Relaxed structures from a DFT study of an O vacancy near the interface of SiO2 on the polar faces of GaN

They can include metastable forms and reference structures, such as a clean host or a free molecule. Learned potentials proposed many of the starting structures, and made any amorphous part.

A periodic cell (Ga79H6N75O72Si33, charge +2), relaxed in HSE06:
265
Lattice="11.4786 0 0 -0.4415 11.4701 0 0.483 -0.349 25.1699" pbc="T T T"
N 2.301 8.864 0.45
N 8.457 7.221 0.515
N 4.599 11.13 0.6
N 9.388 4.196 0.703
N 3.234 5.748 0.707
N 0.124 6.487 0.721
N 5.414 8.037 0.681
N 6.253 4.898 0.75
N 10.708 9.573 0.835
N 1.883 0.462 0.877
N 10.32 1.202 0.912
N 7.204 1.94 0.901
N 1.018 3.477 0.855
N 7.723 10.372 0.852
N 4.117 2.736 0.976
Ga 10.258 7.744 1.242
Ga 4.077 9.368 1.205
Ga 3.722 0.894 1.334
Ga 8.021 5.445 1.255
Ga 1.888 7.071 1.251
Ga 7.201 8.567 1.316
Ga 1.025 10.095 1.328
Ga 6.759 0.129 1.375
Ga 8.983 2.444 1.429
Ga 2.771 4.011 1.424
Ga 11.13 4.747 1.356
Ga 5.006 6.225 1.354
Ga 0.566 1.716 1.504
Ga 5.888 3.199 1.519
Ga 9.458 10.904 1.488
N 1.911 7.056 3.238
N 10.263 7.784 3.24
N 4.103 9.328 3.215
N 6.766 0.131 3.346
N 3.688 0.898 3.33
N 11.16 4.729 3.321
N 8.075 5.502 3.253
N 5.001 6.269 3.302
N 7.203 8.546 3.277
N 1.031 10.077 3.291
N 0.594 1.686 3.428
N 8.967 2.444 3.388
N 5.886 3.198 3.437
N 2.78 3.986 3.365
N 9.429 10.856 3.418
Ga 9.389 4.243 3.946
Ga 3.23 5.781 3.916
Ga 0.135 6.532 3.875
Ga 8.521 7.268 3.914
Ga 5.427 8.06 3.898
Ga 2.361 8.822 3.908
Ga 10.751 9.548 3.929
Ga 4.556 11.089 3.934
Ga 1.924 0.386 3.952
Ga 10.301 1.178 4.013
Ga 7.21 1.909 3.995
Ga 4.1 2.686 3.975
Ga 1.015 3.481 3.984
Ga 6.33 5.005 3.951
Ga 7.65 10.324 3.953
N 1.914 0.386 5.925
N 7.209 1.917 5.945
N 4.109 2.693 5.938
N 1.022 3.462 5.929
N 9.394 4.234 5.909
N 6.328 5 5.908
N 3.251 5.768 5.868
N 0.152 6.529 5.858
N 8.529 7.275 5.893
N 5.447 8.053 5.888
N 2.369 8.829 5.88
N 10.763 9.563 5.892
N 7.661 10.323 5.927
N 4.568 11.091 5.911
N 10.312 1.163 5.973
Ga 6.777 0.131 6.529
Ga 3.679 0.896 6.517
Ga 8.973 2.444 6.535
Ga 5.889 3.215 6.524
Ga 2.787 3.999 6.506
Ga 11.169 4.743 6.487
Ga 8.077 5.499 6.547
Ga 5.006 6.264 6.52
Ga 1.931 7.037 6.47
Ga 10.299 7.794 6.498
Ga 7.212 8.544 6.53
Ga 4.128 9.315 6.53
Ga 1.033 10.076 6.539
Ga 9.441 10.826 6.527
Ga 0.612 1.675 6.551
N 11.168 4.733 8.437
N 1.966 7.037 8.409
N 6.793 0.134 8.502
N 3.685 0.895 8.488
N 8.975 2.427 8.489
N 5.891 3.218 8.49
N 2.776 4.014 8.453
N 8.067 5.485 8.524
N 5.021 6.251 8.495
N 10.303 7.804 8.465
N 7.229 8.542 8.537
N 4.144 9.315 8.528
N 1.032 10.078 8.533
N 9.464 10.815 8.501
N 0.633 1.672 8.553
Ga 4.091 2.726 9.014
Ga 0.196 6.528 8.965
Ga 1.954 0.369 9.145
Ga 10.303 1.147 9.062
Ga 7.203 1.934 9.105
Ga 1.031 3.511 9.083
Ga 9.417 4.213 9.091
Ga 3.254 5.769 9.139
Ga 8.574 7.245 9.103
Ga 5.456 8.005 9.098
Ga 2.35 8.785 9.103
Ga 7.7 10.352 9.095
Ga 4.585 11.125 9.084
Ga 6.302 4.979 9.199
Ga 10.765 9.544 9.2
N 0.264 6.539 10.836
N 4.039 2.751 10.91
N 10.329 1.136 11.011
N 9.414 4.202 11.034
N 7.186 1.916 11.07
N 0.983 3.52 11.107
N 3.283 5.771 11.073
N 8.567 7.234 11.127
N 2.393 8.797 11.065
N 7.739 10.344 11.086
N 4.578 11.136 11.098
N 6.262 4.95 11.233
N 5.482 8.024 11.168
N 10.793 9.49 11.24
N 1.973 0.395 11.261
Ga 0.596 1.7 11.39
Ga 7.272 8.559 11.415
Ga 4.141 9.332 11.413
Ga 3.778 1.036 11.649
Ga 8.986 2.423 11.642
Ga 11.143 4.873 11.563
Ga 6.821 0.134 11.694
Ga 5.781 3.109 11.65
Ga 2.788 4.014 11.747
Ga 8.067 5.414 11.75
Ga 10.404 7.605 11.655
Ga 1.936 6.991 11.754
Ga 9.508 10.852 11.794
Ga 1.1 10.011 11.88
Ga 4.949 6.246 11.954
O 10.655 6.076 13.028
O 4.956 2.039 13.166
H 2.792 3.88 13.279
H 1.742 6.884 13.27
O 8.929 2.167 13.414
O 6.301 11.08 13.427
O 8.233 5.321 13.538
O 1.392 9.675 13.633
O 9.681 11.239 13.559
O 4.829 6.477 13.776
Si 9.646 5.61 14.235
Si 9.564 1.047 14.369
Si 4.995 2.442 14.738
Si 6.938 -0.053 14.947
O 6.123 3.579 14.889
O 10.229 4.327 14.996
O 3.118 8.054 14.98
Si 2.218 9.4 14.966
Si 3.964 6.671 15.136
O 3.285 10.659 15.08
O 9.595 6.878 15.242
O 8.336 0.548 15.347
O 10.697 1.73 15.297
O 2.95 5.392 15.297
O 3.592 2.797 15.415
O 5.574 1.013 15.49
O 1.062 3.489 15.692
Si 10.963 3.211 15.906
O 5.826 10.271 15.877
Si 2.57 3.974 15.972
O 7.4 5.797 16.013
Si 6.814 4.287 16.193
Si 4.404 11.009 16.151
O 1.347 9.453 16.295
Si 8.525 6.912 16.447
O 4.817 6.779 16.548
O 7.921 3.257 16.724
O 8.112 8.465 16.676
O 10.373 9.871 16.918
O 5.622 4.419 17.277
O 10.383 3.256 17.434
O 2.689 4.08 17.55
Si 0.371 9.587 17.553
Si 8.911 9.583 17.555
O 3.939 11.034 17.641
O 7.965 10.872 17.749
Si 5.292 5.907 17.866
O 9.147 6.423 17.85
Si 8.866 3.139 18.052
O 0.43 8.192 18.378
O 0.845 10.821 18.51
O 6.646 6.361 18.675
O 8.584 1.754 18.817
Si 2.748 4.874 18.946
O 4.09 5.792 18.93
Si 7.96 0.282 19.045
O 6.363 0.297 19.148
O 8.429 4.312 19.085
O 1.466 5.835 19.139
Si 8.184 5.918 19.064
O 9.272 9.131 19.062
Si 4.806 -0.081 19.194
O 3.992 1.27 19.479
Si 0.973 7.3 19.618
O 2.811 3.705 20.036
Si 1.128 -0.134 20.055
O 3.99 10.081 20.07
O 2.263 8.046 20.239
O 1.573 1.405 20.308
Si 3.019 2.161 20.425
Si 9.375 10.067 20.392
O 8.084 11.04 20.387
O 10.626 11.084 20.449
O 8.635 6.579 20.451
O 11.249 7.09 20.696
Si 2.817 9.378 20.967
O 1.612 10.451 21.032
Si 9.779 7.332 21.319
O 9.488 8.918 21.5
O 3.795 2.253 21.833
O 5.358 0.12 22.308
O 3.211 8.957 22.482
O 9.649 6.742 22.84
Si 4.787 1.51 22.854
O 5.719 8.983 23.392
O 4.957 4.55 23.466
O 11.069 4.59 23.541
O 1.127 7.637 23.528
O 9.788 2.235 23.625
O 5.99 2.278 23.622
O 8.37 4.42 23.645
O 2.347 5.045 23.558
O 6.969 6.582 23.656
Ga 5.6 10.727 23.742
O 7.787 -0.237 23.814
O 1.138 1.188 23.754
O 4.26 6.953 23.814
O 8.311 8.646 23.842
Si 2.28 8.697 23.805
O 9.908 10.662 23.839
Ga 0.778 5.885 23.925
Si 8.52 7.061 23.949
O 1.609 10.186 23.904
O 3.723 0.956 24.013
Si 9.799 3.773 24.046
Ga 6.608 4.035 23.966
Ga 10.865 0.9 24.103
Si 3.792 5.41 24.076
Si 5.733 7.585 24.077
Si 2.304 0.257 24.291
Si 8.444 10.18 24.252
H 7.661 1.558 25.047
H 1.507 3.066 25.003
H 11.144 9.351 24.99
H 4.708 2.411 25.134

A periodic cell (Ga79H6N75O72Si33, charge +1, net moment 1 μB), relaxed in HSE06:
265
Lattice="11.4786 0 0 -0.4415 11.4701 0 0.483 -0.349 25.1699" pbc="T T T"
N 2.3 8.862 0.447
N 8.458 7.221 0.508
N 4.599 11.129 0.596
N 9.388 4.195 0.695
N 6.253 4.895 0.744
N 3.233 5.745 0.703
N 0.124 6.486 0.717
N 5.414 8.035 0.677
N 10.709 9.573 0.829
N 7.723 10.372 0.843
N 1.882 0.461 0.874
N 10.32 1.202 0.907
N 7.204 1.939 0.896
N 1.017 3.476 0.852
N 4.117 2.734 0.973
Ga 10.259 7.744 1.245
Ga 4.077 9.367 1.21
Ga 3.721 0.893 1.342
Ga 8.021 5.445 1.256
Ga 1.888 7.069 1.256
Ga 7.201 8.566 1.317
Ga 1.024 10.093 1.332
Ga 6.759 0.129 1.378
Ga 8.983 2.443 1.431
Ga 2.771 4.009 1.427
Ga 11.129 4.745 1.359
Ga 5.005 6.222 1.355
Ga 0.566 1.715 1.507
Ga 5.888 3.198 1.521
Ga 9.458 10.902 1.487
N 8.074 5.5 3.245
N 1.912 7.054 3.235
N 10.264 7.783 3.233
N 4.102 9.326 3.209
N 6.764 0.129 3.34
N 3.688 0.895 3.328
N 11.16 4.728 3.317
N 5.001 6.266 3.296
N 7.202 8.545 3.268
N 1.031 10.075 3.288
N 0.593 1.684 3.426
N 8.966 2.442 3.383
N 5.886 3.196 3.433
N 2.779 3.985 3.362
N 9.429 10.854 3.41
Ga 3.231 5.78 3.923
Ga 0.134 6.531 3.881
Ga 8.52 7.266 3.916
Ga 5.426 8.058 3.901
Ga 2.362 8.82 3.915
Ga 10.749 9.547 3.936
Ga 4.557 11.086 3.942
Ga 1.923 0.384 3.959
Ga 10.3 1.175 4.019
Ga 7.209 1.906 4.001
Ga 4.101 2.684 3.981
Ga 1.014 3.48 3.989
Ga 9.387 4.242 3.95
Ga 6.329 5.004 3.957
Ga 7.649 10.322 3.956
N 1.913 0.384 5.922
N 7.207 1.913 5.943
N 4.108 2.691 5.936
N 1.021 3.46 5.927
N 9.393 4.233 5.904
N 6.327 4.999 5.904
N 3.252 5.768 5.867
N 0.15 6.528 5.854
N 8.529 7.272 5.878
N 5.446 8.05 5.874
N 2.371 8.828 5.878
N 10.762 9.561 5.889
N 7.66 10.322 5.913
N 4.569 11.088 5.909
N 10.31 1.159 5.97
Ga 6.781 0.123 6.544
Ga 3.68 0.892 6.524
Ga 8.972 2.442 6.54
Ga 5.891 3.215 6.531
Ga 2.787 3.999 6.512
Ga 11.167 4.742 6.492
Ga 5.009 6.269 6.535
Ga 1.93 7.036 6.476
Ga 10.293 7.793 6.509
Ga 7.211 8.542 6.535
Ga 4.133 9.308 6.544
Ga 1.031 10.073 6.546
Ga 9.434 10.82 6.54
Ga 0.609 1.671 6.559
Ga 8.076 5.503 6.556
N 11.167 4.732 8.435
N 1.963 7.036 8.408
N 6.797 0.123 8.504
N 3.683 0.893 8.486
N 8.974 2.426 8.486
N 5.891 3.214 8.488
N 2.775 4.014 8.453
N 8.066 5.488 8.517
N 5.025 6.256 8.497
N 10.296 7.802 8.462
N 7.228 8.537 8.496
N 4.152 9.306 8.525
N 1.034 10.076 8.529
N 9.455 10.808 8.5
N 0.629 1.669 8.551
Ga 4.092 2.725 9.017
Ga 0.189 6.532 8.97
Ga 1.952 0.366 9.149
Ga 10.293 1.137 9.068
Ga 7.203 1.925 9.107
Ga 1.028 3.509 9.088
Ga 9.41 4.217 9.094
Ga 3.259 5.774 9.143
Ga 8.549 7.263 9.144
Ga 2.359 8.784 9.106
Ga 7.692 10.308 9.146
Ga 4.586 11.116 9.085
Ga 6.305 4.981 9.203
Ga 5.494 8.007 9.155
Ga 10.76 9.542 9.201
N 0.265 6.539 10.84
N 4.038 2.75 10.909
N 10.325 1.131 11.011
N 9.414 4.195 11.029
N 7.183 1.918 11.068
N 0.982 3.515 11.103
N 3.28 5.767 11.073
N 8.568 7.223 11.101
N 2.394 8.801 11.062
N 7.732 10.326 11.088
N 4.573 11.132 11.091
N 6.263 4.948 11.23
N 5.497 8.022 11.16
N 10.795 9.493 11.232
N 1.971 0.396 11.256
Ga 0.588 1.695 11.388
Ga 4.16 9.312 11.404
Ga 3.782 1.029 11.639
Ga 8.983 2.422 11.64
Ga 5.783 3.113 11.647
Ga 11.139 4.87 11.56
Ga 10.378 7.604 11.628
Ga 6.836 0.114 11.661
Ga 2.787 4.015 11.745
Ga 8.074 5.437 11.739
Ga 1.935 6.994 11.75
Ga 9.479 10.835 11.789
Ga 4.96 6.272 11.934
Ga 7.299 8.548 11.886
Ga 1.096 10.008 11.869
O 10.679 6.041 13.039
O 4.939 2.056 13.17
H 2.771 3.875 13.278
H 1.752 6.899 13.268
O 8.957 2.183 13.419
O 6.262 11.182 13.422
O 8.246 5.282 13.532
O 1.395 9.691 13.631
O 9.71 11.255 13.551
O 4.805 6.441 13.773
Si 9.651 5.592 14.228
Si 9.58 1.05 14.363
Si 4.987 2.453 14.736
Si 6.943 -0.026 14.938
O 6.12 3.587 14.891
O 10.217 4.326 15.035
O 3.13 8.069 14.976
Si 2.225 9.41 14.956
Si 3.956 6.672 15.126
O 3.283 10.675 15.084
O 9.597 6.868 15.232
O 8.351 0.548 15.345
O 10.701 1.725 15.318
O 2.923 5.411 15.321
O 3.589 2.814 15.421
O 5.57 1.037 15.511
O 1.056 3.488 15.715
Si 10.958 3.206 15.922
O 5.833 10.293 15.867
Si 2.563 3.982 15.977
O 7.39 5.806 16.012
Si 4.411 11.028 16.143
Si 6.813 4.295 16.188
O 1.355 9.45 16.292
Si 8.526 6.917 16.428
O 4.81 6.782 16.546
O 7.919 3.266 16.729
O 8.12 8.47 16.671
O 10.38 9.879 16.92
O 5.626 4.424 17.281
O 10.381 3.247 17.456
Si 0.38 9.589 17.546
Si 8.915 9.587 17.547
O 2.694 4.074 17.558
O 3.946 11.03 17.637
O 9.141 6.427 17.839
O 7.972 10.878 17.752
Si 5.291 5.914 17.858
Si 8.859 3.145 18.056
O 0.433 8.196 18.378
O 0.857 10.82 18.507
O 6.641 6.372 18.675
O 8.57 1.762 18.827
Si 2.753 4.876 18.946
O 4.093 5.797 18.93
Si 7.961 0.284 19.046
O 8.424 4.321 19.089
O 1.47 5.836 19.141
Si 8.18 5.928 19.053
O 9.274 9.134 19.058
Si 4.806 -0.084 19.186
O 6.364 0.289 19.155
O 3.996 1.271 19.473
Si 0.974 7.301 19.615
Si 1.133 -0.132 20.048
O 2.817 3.71 20.042
O 3.986 10.082 20.069
O 2.261 8.048 20.242
O 1.578 1.407 20.301
Si 3.025 2.163 20.42
O 8.633 6.589 20.441
Si 9.38 10.07 20.386
O 8.089 11.043 20.387
O 10.629 11.089 20.439
O 11.249 7.087 20.692
Si 2.816 9.38 20.968
O 1.611 10.455 21.032
Si 9.779 7.334 21.313
O 9.499 8.922 21.495
O 3.799 2.249 21.827
O 5.357 0.113 22.311
O 3.211 8.958 22.482
O 9.644 6.742 22.832
Si 4.788 1.505 22.852
O 5.719 8.981 23.388
O 4.956 4.548 23.462
O 11.066 4.595 23.533
O 1.129 7.636 23.522
O 9.797 2.237 23.611
O 5.991 2.276 23.614
O 8.368 4.412 23.634
O 2.347 5.046 23.552
O 1.139 1.186 23.747
O 6.969 6.583 23.652
Ga 5.598 10.724 23.75
O 7.786 -0.239 23.803
O 4.261 6.95 23.809
O 8.313 8.649 23.831
Si 2.28 8.697 23.807
O 9.906 10.665 23.829
Ga 0.779 5.885 23.928
Si 8.52 7.064 23.946
O 1.609 10.186 23.899
O 3.721 0.957 24.008
Si 9.799 3.774 24.041
Ga 6.607 4.033 23.967
Ga 10.866 0.901 24.104
Si 3.791 5.408 24.075
Si 5.733 7.584 24.077
Si 8.444 10.181 24.247
Si 2.303 0.256 24.291
H 7.66 1.557 25.042
H 1.507 3.063 25.001
H 11.147 9.35 24.985
H 4.706 2.407 25.131

A periodic cell (Ga79H6N75O72Si33), relaxed in HSE06:
265
Lattice="11.4786 0 0 -0.4415 11.4701 0 0.483 -0.349 25.1699" pbc="T T T"
N 2.312 8.872 0.445
N 8.464 7.23 0.522
N 4.599 11.139 0.624
N 9.385 4.209 0.714
N 3.227 5.756 0.731
N 0.123 6.506 0.733
N 5.417 8.033 0.706
N 1.9 0.487 0.849
N 6.252 4.903 0.752
N 10.718 9.591 0.835
N 10.317 1.213 0.918
N 7.201 1.95 0.911
N 1.014 3.494 0.861
N 7.726 10.375 0.861
N 4.115 2.744 0.973
Ga 4.078 9.371 1.232
Ga 8.016 5.458 1.274
Ga 1.886 7.088 1.277
Ga 10.26 7.763 1.267
Ga 7.203 8.57 1.34
Ga 1.038 10.114 1.32
Ga 6.765 0.138 1.401
Ga 3.725 0.908 1.369
Ga 8.982 2.458 1.448
Ga 2.768 4.018 1.447
Ga 11.126 4.766 1.376
Ga 5.002 6.224 1.383
Ga 0.57 1.727 1.503
Ga 5.883 3.211 1.534
Ga 9.461 10.913 1.505
N 4.095 9.343 3.23
N 3.682 0.917 3.343
N 11.148 4.752 3.331
N 8.06 5.524 3.264
N 4.989 6.282 3.322
N 1.901 7.074 3.259
N 10.253 7.803 3.254
N 7.193 8.562 3.29
N 1.026 10.096 3.284
N 6.756 0.147 3.358
N 0.586 1.704 3.423
N 8.955 2.466 3.399
N 5.871 3.22 3.446
N 2.769 4.005 3.378
N 9.421 10.871 3.426
Ga 0.122 6.551 3.914
Ga 8.509 7.288 3.947
Ga 5.417 8.075 3.932
Ga 2.351 8.842 3.938
Ga 1.913 0.403 3.969
Ga 10.292 1.197 4.029
Ga 7.193 1.928 4.017
Ga 4.086 2.708 4.009
Ga 1.001 3.501 4.003
Ga 9.376 4.271 3.973
Ga 6.319 5.026 3.991
Ga 3.219 5.799 3.957
Ga 10.746 9.567 3.955
Ga 7.639 10.34 3.98
Ga 4.547 11.104 3.969
N 1.897 0.406 5.92
N 0.998 3.49 5.933
N 9.37 4.277 5.923
N 6.308 5.034 5.938
N 3.232 5.792 5.903
N 0.126 6.551 5.887
N 8.506 7.304 5.909
N 5.43 8.076 5.902
N 2.354 8.853 5.899
N 10.749 9.581 5.908
N 7.638 10.347 5.933
N 4.548 11.114 5.931
N 10.289 1.19 5.974
N 7.176 1.943 5.951
N 4.079 2.721 5.956
Ga 8.942 2.482 6.538
Ga 11.149 4.76 6.537
Ga 1.906 7.064 6.511
Ga 9.417 10.845 6.549
Ga 6.76 0.154 6.571
Ga 3.653 0.92 6.553
Ga 0.598 1.699 6.566
Ga 5.861 3.247 6.557
Ga 2.752 4.023 6.557
Ga 8.056 5.543 6.609
Ga 4.987 6.302 6.584
Ga 10.268 7.816 6.551
Ga 7.19 8.572 6.582
Ga 4.117 9.333 6.58
Ga 1.019 10.106 6.575
N 1.925 7.069 8.439
N 6.769 0.164 8.525
N 3.644 0.929 8.501
N 0.612 1.694 8.521
N 8.924 2.486 8.463
N 5.847 3.261 8.501
N 2.721 4.039 8.496
N 11.142 4.742 8.48
N 4.993 6.306 8.549
N 10.254 7.823 8.508
N 7.198 8.584 8.544
N 1.021 10.116 8.548
N 9.436 10.837 8.498
N 8.035 5.548 8.577
N 4.133 9.334 8.554
Ga 10.271 1.203 9.005
Ga 0.155 6.547 9.008
Ga 7.167 1.978 9.117
Ga 4.053 2.755 9.054
Ga 9.372 4.251 9.135
Ga 2.337 8.819 9.142
Ga 4.546 11.157 9.11
Ga 1.912 0.419 9.223
Ga 0.98 3.486 9.183
Ga 6.266 5.015 9.248
Ga 3.217 5.8 9.18
Ga 8.499 7.327 9.246
Ga 5.474 8.056 9.24
Ga 10.753 9.571 9.201
Ga 7.676 10.36 9.178
N 10.242 1.224 10.88
N 3.99 2.787 10.936
N 0.213 6.549 10.876
N 7.124 1.997 11.063
N 9.353 4.236 11.073
N 3.227 5.792 11.103
N 2.373 8.826 11.088
N 7.747 10.407 11.119
N 4.53 11.179 11.082
N 0.903 3.457 11.201
N 8.488 7.333 11.245
N 10.796 9.518 11.236
N 1.936 0.428 11.281
N 6.217 4.989 11.261
N 5.497 8.093 11.267
Ga 4.129 9.371 11.462
Ga 6.796 0.199 11.648
Ga 11.106 4.863 11.606
Ga 9.545 10.943 11.64
Ga 3.752 1.073 11.719
Ga 0.445 1.601 11.687
Ga 8.921 2.44 11.654
Ga 5.717 3.15 11.709
Ga 10.342 7.633 11.655
Ga 2.72 4.022 11.781
Ga 8.019 5.49 11.782
Ga 1.893 7.026 11.78
Ga 1.095 10.056 11.918
Ga 4.913 6.305 11.961
Ga 7.258 8.723 12.122
O 10.997 0.354 13.149
O 10.649 6.01 13.079
O 4.867 2.039 13.184
H 2.74 3.92 13.309
H 1.679 6.937 13.292
O 6.607 -0.136 13.39
O 8.921 1.94 13.402
O 8.195 5.283 13.568
O 1.453 9.717 13.66
O 4.785 6.392 13.795
Si 9.819 0.875 14.197
Si 9.622 5.525 14.247
Si 7.051 10.281 14.212
O 8.517 10.986 14.556
Si 4.956 2.353 14.797
O 6.05 3.567 14.892
Si 2.352 9.43 14.948
O 3.55 10.538 14.94
O 10.144 4.184 14.958
O 3.083 7.991 14.981
Si 3.901 6.607 15.129
O 3.509 2.819 15.347
O 2.818 5.387 15.287
O 9.62 6.756 15.302
O 10.516 1.599 15.463
O 6.118 10.108 15.552
O 5.444 1.098 15.682
O 0.972 3.385 15.657
Si 10.877 3.12 15.921
Si 2.477 3.934 15.909
Si 4.774 10.975 15.909
O 7.362 5.764 16.05
Si 6.767 4.239 16.181
O 1.493 9.561 16.297
O 4.767 6.695 16.541
Si 8.514 6.856 16.462
O 7.899 3.227 16.714
O 8.164 8.433 16.653
O 10.455 9.806 16.841
O 5.616 4.362 17.317
O 4.331 10.709 17.443
O 10.349 3.277 17.461
O 2.58 4.067 17.491
Si 0.451 9.546 17.498
Si 8.981 9.579 17.479
O 8.049 10.89 17.66
Si 5.255 5.853 17.861
O 9.104 6.396 17.89
Si 8.824 3.131 18.047
O 0.507 8.122 18.291
O 0.851 10.753 18.515
O 6.588 6.341 18.7
O 8.582 1.74 18.808
Si 2.716 4.803 18.901
O 4.041 5.741 18.913
Si 4.874 -0.242 18.977
Si 7.986 0.253 18.978
O 9.351 9.145 18.998
O 8.361 4.283 19.1
Si 8.122 5.889 19.079
O 6.4 0.245 19.156
O 3.955 1.079 19.206
O 1.434 5.746 19.19
Si 0.975 7.248 19.579
O 2.87 3.578 19.919
O 4.002 9.997 19.968
Si 1.167 -0.2 20.051
Si 3.123 2.025 20.242
O 2.265 7.978 20.217
O 1.645 1.326 20.283
Si 9.41 10.052 20.346
O 8.125 11.018 20.32
O 8.592 6.548 20.467
O 10.668 11.052 20.48
O 11.218 7.094 20.639
Si 2.857 9.314 20.911
O 1.648 10.378 21.02
Si 9.757 7.317 21.292
O 9.454 8.899 21.458
O 3.994 2.138 21.595
O 5.346 0.025 22.364
O 3.242 8.888 22.436
Si 4.84 1.479 22.785
O 9.65 6.748 22.829
O 5.728 8.972 23.436
O 6.05 2.259 23.537
O 4.928 4.493 23.517
O 1.13 7.668 23.535
O 9.799 2.25 23.63
O 11.067 4.615 23.56
O 2.339 5.064 23.576
O 1.124 1.185 23.744
O 8.37 4.423 23.65
O 6.98 6.58 23.672
O 7.796 -0.236 23.829
O 4.284 6.927 23.825
Si 2.315 8.706 23.776
O 8.328 8.65 23.841
Ga 5.612 10.711 23.808
O 9.915 10.664 23.844
O 3.696 1.093 23.936
Ga 0.775 5.916 23.944
O 1.714 10.222 23.863
Ga 6.609 4.012 23.966
Si 8.533 7.066 23.953
Ga 10.86 0.905 24.114
Si 9.801 3.787 24.06
Si 3.787 5.4 24.107
Si 5.744 7.572 24.109
Si 2.334 0.301 24.26
Si 8.452 10.18 24.264
H 1.507 3.095 25.01
H 11.14 9.36 24.99
H 7.659 1.563 25.057
H 4.665 2.407 25.128
